Relaxed surfaces of Rb16PdGe7Cl46 (I4/mmm)

Miller indices refer to the conventional cell with roughly a = 13.9 Å, c = 19.6 Å. A slab's termination, or an adsorbate's site, needn't be the most stable one. Unless it was free, the lattice is the bulk crystal's, which may come from another functional.

A (101) slab (46 Cl, 7 Ge, 1 Pd and 16 Rb atoms), relaxed in r2SCAN+rVV10 with the first 31 atoms held:
70
Lattice="13.8115 0 0 6.756 12.0464 0 0 0 24.4729" pbc="T T F"
Cl 3.726 0.042 10.708
Cl 1.859 3.229 10.708
Cl 8.705 3.207 10.739
Cl 7.056 6.024 10.739
Cl 13.961 6.022 10.737
Cl 12.082 9.231 10.737
Cl 18.99 9.236 10.743
Cl 17.344 12.045 10.743
Rb 0.242 0.142 10.829
Rb 7.187 0.153 10.787
Cl 12.397 3.17 10.792
Rb 3.649 6.194 10.787
Cl 15.729 9.213 10.764
Cl 8.829 9.262 10.792
Rb 10.462 6.128 10.881
Rb 7.187 4.209 13.624
Rb 14.053 4.174 13.649
Rb 10.514 10.216 13.649
Cl 1.912 1.12 13.723
Cl 5.592 1.135 13.701
Cl 3.726 4.322 13.701
Cl 12.194 7.142 13.725
Rb 17.408 10.196 13.677
Cl 8.85 1.092 13.762
Cl 12.462 1.101 13.751
Cl 10.588 4.304 13.754
Cl 8.933 7.13 13.754
Cl 15.841 7.123 13.752
Cl 5.282 7.185 13.762
Cl 7.056 10.331 13.751
Cl 13.961 10.332 13.752
Cl 15.524 5.106 8.03
Cl 12.047 11.042 8.03
Rb 3.691 2.162 8.071
Cl 7.041 2.22 8.114
Cl 13.965 2.239 8.09
Cl 12.235 5.043 8.126
Cl 5.38 5.055 8.114
Rb 13.885 8.132 8.149
Cl 10.383 8.205 8.126
Cl 17.341 8.261 8.085
Cl 8.784 11.085 8.09
Cl 15.688 11.084 8.085
Cl 18.963 11.107 8.068
Rb 10.467 2.076 8.205
Rb 6.931 8.114 8.205
Pd 7.043 4.125 9.418
Ge 13.961 4.132 9.385
Ge 10.433 10.155 9.385
Ge 17.34 10.156 9.385
Ge 0.295 0.173 15.103
Ge 7.209 0.179 15.1
Ge 3.683 6.2 15.1
Ge 10.585 6.2 15.105
Rb 3.746 2.194 16.306
Rb 14.013 8.208 16.341
Cl 7.195 2.082 16.391
Cl 14.102 2.07 16.402
Rb 10.646 2.186 16.359
Cl 15.876 5.205 16.385
Cl 5.335 5.257 16.391
Cl 8.964 5.25 16.425
Cl 12.24 5.266 16.403
Cl 10.58 8.1 16.403
Cl 17.455 8.075 16.436
Rb 7.114 8.216 16.359
Cl 8.704 11.287 16.402
Cl 12.306 11.301 16.385
Cl 15.581 11.274 16.436
Cl 19.239 11.268 16.422

A (100) slab (92 Cl, 14 Ge, 2 Pd and 32 Rb atoms), relaxed in r2SCAN+rVV10 with the first 52 atoms held:
140
Lattice="13.9606 0 0 0 19.3195 0 0 0 29.8606" pbc="T T F"
Cl 1.632 0 13.072
Cl 5.352 0 13.078
Cl 8.608 0 13.078
Cl 12.328 0 13.072
Cl 1.632 9.66 13.072
Cl 5.343 9.66 13.068
Cl 8.618 9.66 13.068
Cl 12.329 9.66 13.072
Cl 1.846 4.761 13.287
Cl 5.121 4.83 13.3
Cl 8.84 4.83 13.3
Cl 12.114 4.761 13.287
Cl 5.121 14.49 13.3
Cl 8.84 14.49 13.3
Cl 1.846 14.558 13.287
Cl 12.114 14.558 13.287
Rb 0 2.341 14.94
Rb 6.98 2.431 14.941
Ge 3.49 4.83 14.93
Ge 10.47 4.83 14.93
Cl 3.45 7.124 14.89
Cl 10.51 7.124 14.89
Rb 0 7.228 14.919
Rb 6.98 7.318 14.92
Rb 6.98 12.001 14.92
Rb 0 12.091 14.919
Cl 3.45 12.196 14.89
Cl 10.51 12.196 14.89
Ge 3.49 14.49 14.93
Ge 10.47 14.49 14.93
Rb 6.98 16.888 14.941
Rb 0 16.978 14.94
Cl 3.53 2.536 14.97
Cl 10.43 2.536 14.97
Cl 3.53 16.784 14.97
Cl 10.43 16.784 14.97
Cl 1.86 4.83 16.561
Cl 12.101 4.83 16.561
Cl 5.134 4.899 16.574
Cl 8.827 4.899 16.574
Cl 5.134 14.421 16.574
Cl 8.827 14.421 16.574
Cl 1.86 14.49 16.561
Cl 12.101 14.49 16.561
Cl 1.638 0 16.793
Cl 5.349 0 16.789
Cl 8.612 0 16.789
Cl 12.323 0 16.793
Cl 1.628 9.66 16.783
Cl 5.348 9.66 16.788
Cl 8.613 9.66 16.788
Cl 12.333 9.66 16.783
Cl 3.407 7.024 7.698
Cl 10.554 7.024 7.698
Ge 3.462 4.689 7.935
Ge 10.499 4.689 7.935
Cl 3.296 12.425 8.135
Cl 10.665 12.425 8.135
Rb 6.98 7.211 8.217
Rb 0 12.319 8.209
Rb 0 7.074 8.274
Rb 6.98 14.307 9.079
Cl 5.171 4.724 9.472
Cl 8.79 4.724 9.472
Cl 3.873 14.752 9.491
Cl 10.088 14.752 9.491
Cl 1.813 4.635 9.556
Cl 12.148 4.635 9.556
Cl 1.039 15.14 9.674
Cl 12.921 15.14 9.674
Cl 1.63 0.101 9.833
Cl 12.331 0.101 9.833
Cl 1.621 9.617 9.801
Cl 5.345 9.63 9.818
Cl 8.615 9.63 9.818
Cl 12.34 9.617 9.801
Cl 5.338 19.31 9.807
Cl 8.622 19.31 9.807
Ge 6.98 0.016 11.372
Pd 0 0.051 11.43
Rb 3.498 7.154 11.399
Rb 10.463 7.154 11.399
Ge 6.98 9.644 11.43
Cl 0 11.956 11.443
Cl 6.98 11.979 11.441
Rb 3.473 12.084 11.427
Rb 10.488 12.084 11.427
Cl 6.98 16.98 11.44
Rb 3.549 2.322 11.472
Cl 6.98 2.297 11.468
Rb 10.411 2.322 11.472
Cl 0 7.327 11.498
Cl 6.98 7.328 11.483
Ge 0 9.64 11.463
Rb 3.456 17.129 11.534
Rb 10.505 17.129 11.534
Rb 3.524 7.469 18.326
Rb 10.436 7.469 18.326
Cl 0 2.319 18.419
Cl 6.98 2.297 18.418
Rb 3.508 2.425 18.433
Rb 10.453 2.425 18.433
Cl 0 7.32 18.421
Pd 6.98 9.71 18.43
Cl 0 11.957 18.393
Rb 3.431 11.982 18.388
Rb 10.53 11.982 18.388
Cl 0 16.987 18.378
Cl 6.98 16.986 18.363
Ge 0 19.304 18.431
Ge 6.98 19.3 18.398
Ge 0 9.675 18.488
Rb 3.483 16.814 18.462
Rb 10.478 16.814 18.462
Cl 5.35 9.76 20.028
Cl 8.61 9.76 20.028
Cl 1.635 19.29 20.042
Cl 12.326 19.29 20.042
Cl 1.642 9.65 20.054
Cl 12.318 9.65 20.054
Cl 5.36 19.277 20.06
Cl 8.601 19.277 20.06
Cl 5.941 5.48 20.186
Cl 8.02 5.48 20.186
Cl 5.168 14.295 20.304
Cl 8.793 14.295 20.304
Cl 3.107 5.092 20.369
Cl 10.853 5.092 20.369
Cl 1.81 14.383 20.389
Cl 12.151 14.383 20.389
Rb 0 4.647 20.782
Rb 6.98 16.734 21.587
Rb 0 16.871 21.643
Rb 6.98 2.659 21.651
Cl 3.685 2.765 21.726
Cl 10.276 2.765 21.726
Ge 3.519 14.349 21.926
Ge 10.442 14.349 21.926
Cl 3.574 16.684 22.162
Cl 10.387 16.684 22.162

A (112) slab (92 Cl, 14 Ge, 2 Pd and 32 Rb atoms), relaxed in r2SCAN+rVV10 with the first 55 atoms held:
140
Lattice="13.8115 0 0 0 19.7432 0 0 0 29.581" pbc="T T F"
Rb 0.431 2.475 13.034
Cl 10.781 2.611 13.032
Cl 10.781 17.132 13.032
Rb 0.431 17.268 13.034
Rb 7.297 2.46 13.075
Cl 3.832 2.627 13.086
Ge 3.827 4.936 13.081
Ge 10.733 4.936 13.081
Cl 3.822 7.245 13.076
Cl 10.685 7.26 13.13
Rb 0.358 7.411 13.088
Rb 7.224 7.397 13.129
Rb 0.358 12.332 13.088
Rb 7.224 12.347 13.129
Cl 3.822 12.498 13.076
Cl 10.685 12.483 13.13
Ge 3.827 14.807 13.081
Ge 10.733 14.807 13.081
Cl 3.832 17.117 13.086
Rb 7.297 17.283 13.075
Cl 2.217 4.936 14.727
Cl 5.478 4.929 14.696
Cl 9.129 4.879 14.721
Cl 12.381 4.936 14.694
Cl 2.217 14.807 14.727
Cl 5.478 14.814 14.696
Cl 12.381 14.807 14.694
Cl 9.129 14.864 14.721
Cl 2.094 0 14.933
Cl 5.706 0 14.919
Cl 8.967 0 14.886
Cl 12.648 0 14.859
Cl 2.013 9.872 14.854
Cl 5.705 9.872 14.919
Cl 12.551 9.872 14.957
Ge 0.449 0 16.533
Ge 7.355 0 16.533
Cl 0.449 2.306 16.533
Cl 7.355 2.308 16.533
Rb 10.814 2.46 16.516
Rb 3.949 7.397 16.476
Cl 0.449 7.566 16.533
Cl 7.355 7.563 16.533
Ge 0.449 9.872 16.533
Pd 7.355 9.872 16.533
Cl 0.449 12.177 16.533
Cl 7.355 12.18 16.533
Rb 3.949 12.347 16.476
Rb 10.814 17.283 16.516
Cl 0.449 17.437 16.533
Cl 7.355 17.436 16.533
Rb 3.896 2.46 16.551
Rb 10.762 7.397 16.591
Rb 10.762 12.347 16.591
Rb 3.896 17.283 16.551
Cl 8.723 0 7.938
Cl 2.002 9.872 8.008
Cl 5.624 9.872 8.042
Cl 12.508 9.872 8.031
Cl 5.405 0 8.074
Cl 8.922 9.872 8.096
Cl 12.324 0 8.19
Ge 7.16 0 9.56
Cl 7.161 2.311 9.633
Rb 10.672 2.348 9.646
Cl 0.358 7.557 9.645
Ge 0.359 9.872 9.574
Ge 7.247 9.872 9.629
Cl 0.358 12.186 9.645
Cl 7.161 17.432 9.633
Rb 10.672 17.395 9.646
Pd 0.217 0 9.729
Cl 0.237 2.314 9.725
Rb 3.806 7.561 9.726
Cl 7.259 7.558 9.695
Rb 3.806 12.183 9.726
Cl 7.259 12.186 9.695
Cl 0.237 17.43 9.725
Rb 3.671 2.311 9.809
Rb 10.707 7.579 9.776
Rb 10.707 12.164 9.776
Rb 3.671 17.432 9.809
Cl 8.871 0 11.209
Cl 1.911 0 11.319
Cl 5.63 0 11.326
Cl 1.977 9.872 11.276
Cl 5.625 9.872 11.308
Cl 12.567 9.872 11.3
Cl 2.186 4.94 11.447
Cl 5.429 4.933 11.417
Cl 12.329 5 11.427
Cl 8.849 9.872 11.376
Cl 12.329 14.743 11.427
Cl 2.186 14.803 11.447
Cl 5.429 14.81 11.417
Cl 9.091 4.935 11.451
Cl 9.091 14.808 11.451
Cl 2.139 9.872 18.131
Cl 2.06 0 18.21
Cl 5.748 0 18.199
Cl 8.993 0 18.171
Cl 12.626 0 18.151
Cl 8.949 9.872 18.213
Cl 12.695 9.872 18.23
Cl 5.578 4.927 18.305
Cl 9.264 4.896 18.34
Cl 12.482 4.923 18.332
Cl 2.357 4.966 18.32
Cl 2.357 14.777 18.32
Cl 5.578 14.817 18.305
Cl 9.264 14.847 18.34
Cl 12.482 14.821 18.332
Rb 7.485 7.224 19.827
Rb 7.485 12.519 19.827
Rb 0.524 2.644 19.888
Rb 7.404 2.621 19.891
Rb 0.507 7.255 19.875
Cl 4.018 7.307 19.897
Cl 4.018 12.436 19.897
Rb 0.507 12.488 19.875
Rb 0.524 17.099 19.888
Rb 7.404 17.122 19.891
Cl 10.888 2.593 19.978
Cl 3.955 2.653 19.985
Ge 3.987 4.974 20.012
Cl 10.874 7.224 19.984
Cl 10.874 12.519 19.984
Ge 3.987 14.769 20.012
Cl 3.955 17.09 19.985
Cl 10.888 17.15 19.978
Ge 10.882 4.907 20.05
Ge 10.882 14.836 20.05
Cl 9.233 4.905 21.607
Cl 12.538 4.917 21.603
Cl 2.346 5.024 21.577
Cl 5.636 4.984 21.568
Cl 2.346 14.719 21.577
Cl 5.636 14.759 21.568
Cl 9.233 14.838 21.607
Cl 12.538 14.826 21.603

A (211) slab (92 Cl, 14 Ge, 2 Pd and 32 Rb atoms), relaxed in r2SCAN+rVV10 with the first 50 atoms held:
140
Lattice="13.8115 0 0 6.4563 22.9446 0 0 0 27.7658" pbc="T T F"
Cl 6.906 5.239 12.264
Cl 13.812 5.24 12.265
Cl 17.045 16.708 12.269
Cl 10.182 16.764 12.259
Rb 3.459 5.321 12.396
Rb 10.353 5.29 12.41
Cl 11.894 10.972 12.444
Rb 6.698 16.79 12.414
Rb 13.643 16.821 12.383
Cl 8.17 22.475 12.43
Cl 8.633 10.948 12.464
Cl 15.541 10.943 12.459
Cl 4.982 10.991 12.498
Cl 11.862 22.417 12.458
Cl 18.708 22.382 12.474
Ge 3.378 9.487 13.152
Ge 10.284 9.487 13.152
Ge 6.606 20.959 13.152
Pd 13.512 20.959 13.152
Cl 5.026 8.031 13.846
Cl 11.934 8.026 13.841
Cl 15.585 7.982 13.807
Cl 8.316 19.536 13.831
Cl 15.162 19.502 13.847
Rb 6.924 2.153 13.922
Rb 13.869 2.184 13.891
Cl 8.674 8.002 13.86
Rb 10.215 13.684 13.895
Rb 17.109 13.653 13.909
Cl 18.854 19.443 13.875
Cl 10.385 2.21 14.046
Cl 3.523 2.265 14.036
Cl 6.756 13.734 14.04
Cl 13.662 13.735 14.041
Cl 10.279 10.485 15.235
Cl 6.606 21.951 15.234
Cl 13.512 21.952 15.236
Cl 3.33 10.443 15.272
Cl 1.877 4.709 15.422
Cl 5.138 4.74 15.415
Cl 8.786 4.71 15.429
Cl 12.038 4.71 15.366
Rb 6.814 10.546 15.39
Rb 13.68 10.503 15.394
Cl 5.107 16.184 15.428
Cl 8.368 16.214 15.414
Cl 12.048 16.239 15.402
Cl 15.307 16.171 15.434
Rb 16.918 21.972 15.411
Rb 10.105 22.076 15.362
Cl 6.905 3.063 8.139
Cl 13.803 3.105 8.119
Cl 10.172 14.593 8.12
Cl 17.097 14.571 8.119
Rb 10.345 2.833 8.316
Rb 3.457 2.905 8.256
Rb 6.736 14.365 8.287
Rb 13.638 14.352 8.267
Cl 9.903 22.73 8.884
Cl 6.781 11.242 8.974
Cl 13.675 11.237 8.955
Cl 16.76 22.673 9.113
Cl 5.282 5.627 9.438
Cl 1.617 5.653 9.437
Cl 8.522 17.127 9.448
Cl 11.793 17.142 9.421
Cl 15.423 17.084 9.436
Cl 8.554 5.577 9.46
Cl 12.157 5.627 9.456
Cl 4.88 17.121 9.458
Rb 0.032 0.055 9.559
Rb 3.336 11.533 9.555
Rb 10.227 11.545 9.558
Rb 13.332 22.942 9.574
Ge 6.897 4.192 10.202
Ge 13.81 4.226 10.189
Ge 10.179 15.73 10.181
Ge 17.072 15.688 10.19
Rb 6.836 8.523 10.834
Rb 13.739 8.524 10.816
Rb 10.08 20.076 10.757
Cl 1.631 2.763 10.937
Cl 15.476 14.196 10.944
Cl 11.805 14.264 10.948
Rb 16.895 19.912 10.893
Cl 5.273 2.744 10.958
Cl 8.498 2.69 10.989
Cl 12.214 2.734 10.96
Cl 3.411 8.508 11.026
Cl 10.281 8.483 11.042
Cl 4.894 14.233 10.96
Cl 8.581 14.248 10.964
Cl 6.604 19.956 11.048
Cl 13.499 19.956 11.058
Ge 3.532 3.229 16.148
Ge 10.435 3.219 16.146
Ge 6.76 14.694 16.145
Ge 13.671 14.7 16.145
Cl 10.272 18.962 16.747
Cl 1.913 1.772 16.829
Cl 5.181 1.783 16.815
Cl 12.086 1.769 16.798
Rb 10.396 7.44 16.839
Cl 5.142 13.231 16.824
Cl 8.415 13.244 16.797
Cl 15.286 13.209 16.822
Cl 12.016 13.283 16.811
Cl 8.819 1.783 16.87
Rb 3.369 7.365 16.89
Cl 6.891 7.415 16.872
Cl 13.794 7.426 16.896
Rb 6.719 18.873 16.88
Rb 13.699 18.928 16.859
Cl 17.095 18.88 16.909
Cl 3.551 4.26 18.214
Cl 10.494 4.278 18.201
Rb 13.924 4.265 18.201
Cl 6.786 15.709 18.212
Rb 10.216 15.728 18.219
Cl 13.693 15.728 18.209
Cl 8.568 21.307 18.235
Rb 6.994 4.229 18.254
Cl 5.212 9.785 18.279
Rb 17.126 15.654 18.259
Cl 15.5 21.301 18.349
Cl 12.181 9.851 18.359
Ge 10.185 19.804 18.796
Ge 6.87 8.324 18.886
Pd 13.752 8.327 18.931
Ge 17.082 19.763 18.94
Cl 8.279 9.98 18.995
Cl 11.629 21.431 18.957
Cl 18.571 21.352 19.067
Cl 8.53 6.894 19.599
Cl 11.778 18.354 19.57
Cl 15.323 6.9 19.731
Cl 18.665 18.265 19.663
Cl 8.675 18.667 19.923
Cl 5.454 7.281 20.18
Cl 15.593 18.741 20.174
